Relaxed point defects in AgInS2 (Pna21)

Each is one defect in a periodic cell, named by the atoms that it adds and removes. Nearby atoms may have rearranged, and its site needn't be the most stable one. Unless it was free, the lattice is the bulk crystal's, which may come from another functional.

Sr in place of one In atom (Ag12In11S24Sr, charge -1), relaxed in r2SCAN:
48
Lattice="-7.0493 0 6.7441 0 -8.2986 6.7441 7.0493 8.2986 6.7441" pbc="T T T"
S 0.581 1.082 2.611
Ag -0.665 -1.061 3.348
S -0.63 -5.316 5.756
S -0.751 -0.864 5.848
S -4.161 1.084 5.845
S 3.082 0.993 5.856
S -0.448 3.042 6.04
S 2.947 5.222 5.993
In -3.009 -0.922 6.691
Ag 4.181 3.117 6.736
Ag 0.737 0.899 6.831
Sr 0.669 -3.087 6.878
S -6.595 -3.195 9.225
S -3.085 -0.981 9.177
S 4.014 -1.02 9.203
S 0.493 5.159 9.197
S 3.968 7.298 9.231
S -2.906 -5.239 9.339
S -2.91 3.068 9.344
S 4.076 3.077 9.273
S 0.598 1.022 9.371
S 0.46 -3.16 9.693
In -4.127 -7.238 10.114
Ag -4.198 -3.12 10.103
In -4.116 1.042 10.125
In 2.968 1.024 10.103
In 6.42 3.026 10.095
In -0.54 3.101 10.077
Ag 2.927 -3.148 10.165
Ag -0.768 -1.018 10.198
Ag 2.865 5.162 10.176
In -0.604 -5.238 10.314
S -3.758 -3.056 12.568
S 3.086 1.029 12.574
S -0.485 3.154 12.561
S -0.448 -0.961 12.747
S 2.891 5.274 12.713
S -0.631 7.213 12.706
In 0.561 -3.108 13.434
Ag -2.909 -5.216 13.534
In -2.804 -1.027 13.455
In 4.07 -1.027 13.504
Ag 0.746 1.158 13.518
Ag 4.144 3.194 13.539
In 0.546 5.194 13.499
Ag -6.525 -7.257 13.567
S 0.587 1.026 16.029
Ag -0.651 -1.062 16.903

Sr in place of one In atom (Ag12In11S24Sr, charge +1), loosely relaxed in r2SCAN:
48
Lattice="-7.0493 0 6.7441 0 -8.2986 6.7441 7.0493 8.2986 6.7441" pbc="T T T"
S 0.586 0.992 2.601
Ag -0.664 -1.155 3.129
S -0.901 -1.964 5.621
S 3.125 0.804 5.784
S -0.675 -4.017 5.876
S -3.962 0.971 5.856
S -0.591 2.929 5.978
S 3.053 5.118 6.089
In -3.162 -1.243 6.6
Ag 4.152 2.892 6.814
Ag -6.188 0.516 6.895
Ag 1.168 1.58 7.008
Sr 1.159 -1.786 7.707
S 0.364 5.087 8.964
S -6.425 -3.158 9.089
S -2.978 -1.064 9.078
S 3.87 -1.053 9.143
S 3.925 7.307 9.246
S -2.906 -5.252 9.297
S -2.945 2.982 9.299
S 4.102 3.116 9.34
S 0.655 0.974 9.361
In -0.581 3.083 10.016
Ag 2.667 5.191 9.972
In -4.161 -7.224 10.113
S 0.534 -3.173 10.106
In -4.087 0.938 10.05
In -0.612 -5.316 10.225
Ag -4.055 -3.123 10.186
In 3.038 1.049 10.182
In 6.421 3.339 10.201
Ag 3.129 -3.245 10.292
Ag -0.824 -0.983 10.359
S -0.559 3.031 12.501
S 2.683 5.101 12.519
S -0.705 7.21 12.576
S -4.003 -3.034 12.671
S 3.092 1.072 12.651
S -0.301 -0.886 12.845
In 0.585 -3.206 13.114
In -2.632 -1.171 13.398
In 0.375 5.122 13.376
Ag -3.008 -5.126 13.516
In 4.036 -1.034 13.522
Ag 4.165 3.232 13.498
Ag 0.781 1.284 13.812
S 0.463 1.175 16.324
Ag -0.689 -1.165 16.749

Sr in place of one In atom (Ag12In11S24Sr, atomic moments summing to 0.8 μB), relaxed in r2SCAN:
48
Lattice="-7.0493 0 6.7441 0 -8.2986 6.7441 7.0493 8.2986 6.7441" pbc="T T T"
S 0.563 1.063 2.621
Ag -0.654 -1.107 3.341
S -0.656 -5.344 5.766
S -0.773 -0.85 5.83
S -4.162 1.097 5.838
S 3.059 0.989 5.864
S 2.954 5.208 5.982
S -0.482 3.047 6.052
In -3.033 -0.929 6.69
Ag 4.186 3.102 6.739
Ag 0.7 0.908 6.803
Sr 0.647 -3.079 6.89
S -6.563 -3.206 9.224
S -3.084 -0.987 9.179
S 4.01 -1.033 9.198
S 0.486 5.163 9.199
S 3.987 7.287 9.226
S -2.919 -5.251 9.323
S 0.595 1.022 9.349
S -2.918 3.059 9.328
S 4.08 3.082 9.275
S 0.451 -3.166 9.712
In -4.135 -7.264 10.099
Ag -4.171 -3.152 10.089
In -4.12 1.042 10.131
In 2.965 1.019 10.085
In 6.42 3.013 10.089
In -0.546 3.1 10.075
Ag 2.923 -3.166 10.156
Ag -0.757 -1.012 10.186
Ag 2.85 5.164 10.15
In -0.615 -5.247 10.32
S -3.772 -3.048 12.551
S 3.083 1.01 12.564
S -0.484 3.137 12.558
S -0.447 -0.968 12.724
S 2.899 5.258 12.697
S -0.608 7.221 12.713
In 0.578 -3.105 13.441
Ag -2.917 -5.185 13.511
In -2.798 -1.02 13.456
In 4.084 -1.043 13.492
Ag 0.75 1.133 13.512
Ag 4.112 3.171 13.522
In 0.544 5.179 13.484
Ag -6.491 -7.232 13.576
S 0.58 1.013 16.021
Ag -0.663 -1.063 16.912
